Relaxed surfaces of Fe8V4Ga3Si (Pm-3m)

Miller indices refer to the conventional cell with roughly a = 5.8 Å. A slab's termination, or an adsorbate's site, needn't be the most stable one. Unless it was free, the lattice is the bulk crystal's, which may come from another functional.

A (110) slab (24 Fe, 9 Ga, 3 Si and 12 V atoms, net moment 0.4 μB), relaxed in r2SCAN with the first 16 atoms held:
48
Lattice="5.7809 0 0 0 8.1039 0 0 0 24.7131" pbc="T T F"
Fe 1.428 4.159 11.331
Fe 4.353 4.159 11.331
Fe 1.428 0.108 11.38
Fe 4.353 0.108 11.38
V 0 2.134 11.356
Ga 2.89 2.134 11.356
V 0 6.186 11.356
Ga 2.89 6.186 11.356
Si 0 0.144 13.382
V 2.89 0.144 13.382
Fe 1.428 2.145 13.381
Fe 4.353 2.145 13.381
Ga 0 4.196 13.382
V 2.89 4.196 13.382
Fe 1.428 6.246 13.382
Fe 4.353 6.246 13.382
Fe 1.438 0.132 7.222
Fe 4.343 0.132 7.222
Ga 2.89 2.167 7.181
Ga 2.89 6.182 7.154
Fe 1.427 4.166 7.346
Fe 4.354 4.166 7.346
V 0 2.115 7.401
V 0 6.091 7.391
Ga 0 0.06 9.345
V 2.89 0.083 9.318
Fe 1.426 2.109 9.299
Fe 4.355 2.109 9.299
V 2.89 4.122 9.349
Fe 1.44 6.113 9.29
Fe 4.341 6.113 9.29
Si 0 4.115 9.379
Fe 1.412 0.189 15.434
Fe 4.369 0.189 15.434
V 0 2.206 15.395
Ga 2.89 2.204 15.389
Fe 1.452 4.242 15.437
Fe 4.329 4.242 15.437
V 0 6.254 15.415
Ga 2.89 6.275 15.398
V 2.89 0.233 17.355
Si 0 4.187 17.4
V 2.89 4.242 17.36
Fe 1.412 2.196 17.465
Fe 4.369 2.196 17.465
Fe 1.43 6.174 17.516
Fe 4.351 6.174 17.516
Ga 0 0.137 17.604

A (100) slab (16 Fe, 6 Ga, 2 Si and 8 V atoms, net moment 0.3 μB), relaxed in r2SCAN with the first 16 atoms held:
32
Lattice="5.6794 0 0 0 5.7809 0 0 0 24.6588" pbc="T T F"
Si 0 0 10.17
V 2.84 0 10.17
V 0 2.89 10.17
Ga 2.84 2.89 10.17
Fe 1.403 1.428 11.598
Fe 4.277 1.428 11.598
Fe 1.403 4.353 11.598
Fe 4.277 4.353 11.598
V 0 0 13.061
Ga 2.84 0 13.061
Ga 0 2.89 13.061
V 2.84 2.89 13.061
Fe 1.403 1.428 14.524
Fe 4.277 1.428 14.524
Fe 1.403 4.353 14.524
Fe 4.277 4.353 14.524
Ga 2.852 0 7.244
Ga 0.031 2.89 7.255
V 0.075 0 7.36
V 2.928 2.89 7.352
Fe 1.374 1.405 8.713
Fe 4.252 1.438 8.7
Fe 4.252 4.343 8.7
Fe 1.374 4.376 8.713
V 2.839 0 15.915
Si 5.677 0 15.855
Ga 2.838 2.89 16.001
V 5.678 2.89 15.95
Fe 1.373 1.275 17.434
Fe 4.302 1.274 17.433
Fe 1.373 4.506 17.434
Fe 4.302 4.507 17.433

A (210) slab (32 Fe, 12 Ga, 4 Si and 16 V atoms, net moment 0.8 μB), relaxed in r2SCAN with the first 24 atoms held:
64
Lattice="5.7809 0 0 0 12.7452 0 0 0 24.2281" pbc="T T F"
Fe 1.428 4.52 10.492
Fe 4.353 4.52 10.492
Fe 1.428 10.908 10.523
Fe 4.353 10.908 10.523
V 0 0.091 11.144
Ga 2.89 0.091 11.144
Ga 0 6.464 11.144
V 2.89 6.464 11.144
Fe 1.428 2.019 11.765
Fe 4.353 2.019 11.765
Fe 1.428 8.408 11.796
Fe 4.353 8.408 11.796
V 0 3.933 12.432
Ga 2.89 3.933 12.432
Si 0 10.306 12.432
V 2.89 10.306 12.432
Fe 1.428 5.847 13.1
Fe 4.353 5.847 13.1
Fe 1.428 12.203 13.068
Fe 4.353 12.203 13.068
Ga 0 1.402 13.72
V 2.89 1.402 13.72
V 0 7.775 13.72
Ga 2.89 7.775 13.72
V 0 1.267 7.443
Ga 2.89 1.279 7.353
V 2.89 7.654 7.407
Si 0 7.661 7.471
Fe 1.485 9.531 7.873
Fe 4.296 9.531 7.873
Fe 1.373 3.19 7.956
Fe 4.408 3.19 7.956
Ga 2.89 5.127 8.494
Ga 0 11.49 8.488
V 0 5.142 8.572
V 2.89 11.507 8.608
Fe 1.387 0.716 9.217
Fe 4.394 0.716 9.217
Fe 1.481 7.063 9.217
Fe 4.3 7.063 9.217
Si 0 2.597 9.908
V 2.89 2.614 9.893
V 0 8.992 9.891
Ga 2.89 8.988 9.89
Fe 1.429 3.332 14.401
Fe 4.352 3.332 14.401
Fe 1.436 9.696 14.376
Fe 4.345 9.696 14.376
Si 0 5.254 14.898
V 0 11.626 14.929
V 2.89 5.243 14.963
Ga 2.89 11.654 14.99
Fe 1.426 7.088 15.732
Fe 4.355 7.088 15.732
Fe 1.411 0.795 15.774
Fe 4.37 0.795 15.774
V 0 2.807 16.212
V 2.89 9.212 16.223
Ga 2.89 2.738 16.435
Ga 0 9.017 16.427
Fe 1.367 4.783 16.891
Fe 4.414 4.783 16.891
Fe 1.29 11.129 16.92
Fe 4.491 11.129 16.92

A (111) slab (32 Fe, 12 Ga, 4 Si and 16 V atoms, net moment 0.2 μB), relaxed in r2SCAN with the first 20 atoms held:
64
Lattice="8.1039 0 0 -3.9802 7.0592 0 0 0 27.7907" pbc="T T F"
Fe 1.858 1.253 12.237
Fe 5.959 1.253 12.236
Fe 3.945 4.826 12.237
Fe -0.108 4.797 12.277
V -0.144 2.451 13.076
V 3.908 2.451 13.076
V -2.134 5.98 13.076
V 1.918 5.98 13.076
Fe 3.872 0.076 13.915
Fe 7.925 0.104 13.875
Fe 1.858 3.649 13.916
Fe 5.959 3.649 13.915
Ga 1.847 1.288 14.735
Ga 5.899 1.288 14.735
Si -0.144 4.818 14.735
Ga 3.908 4.818 14.735
Fe -0.179 2.5 15.554
Fe 3.872 2.472 15.595
Fe -2.145 5.987 15.554
Fe 1.858 5.987 15.554
Fe 1.946 1.231 7.461
Fe 5.924 1.273 7.472
Fe 4.007 4.76 7.461
Ga -0.091 2.536 8.046
Ga 1.87 5.893 8.046
Ga -1.936 5.865 8.065
Si 3.928 2.439 8.228
Fe 8.023 0.048 8.765
Fe 3.975 0.118 8.854
Fe 5.973 3.539 8.854
Fe 1.962 3.588 8.867
V -0.073 4.777 9.707
V 1.903 1.246 9.8
V 5.969 1.247 9.814
V 3.973 4.789 9.8
Fe -0.1 2.392 10.576
Fe 3.944 2.43 10.61
Fe -2.115 5.97 10.574
Fe 1.991 5.971 10.576
Ga 3.911 0.072 11.41
Si 7.965 0.081 11.399
Ga 1.908 3.619 11.42
Ga 5.982 3.617 11.41
V 7.886 0.127 16.329
V 3.843 0.121 16.374
V 1.837 3.661 16.373
V 5.906 3.652 16.374
Fe 1.808 1.322 17.259
Fe 5.842 1.322 17.272
Fe -0.193 4.847 17.27
Fe 3.86 4.836 17.259
Si 3.832 2.496 17.929
Ga -0.224 2.523 18.122
Ga -2.189 6.013 18.11
Ga 1.816 6.015 18.122
Fe 7.892 0.124 18.732
Fe 3.83 0.25 18.939
Fe 1.95 3.595 18.906
Fe 5.787 3.6 18.939
V 1.664 1.289 19.576
V 5.958 1.253 19.632
V -0.255 4.883 19.606
V 3.818 4.977 19.576
Fe 3.994 2.401 20.365
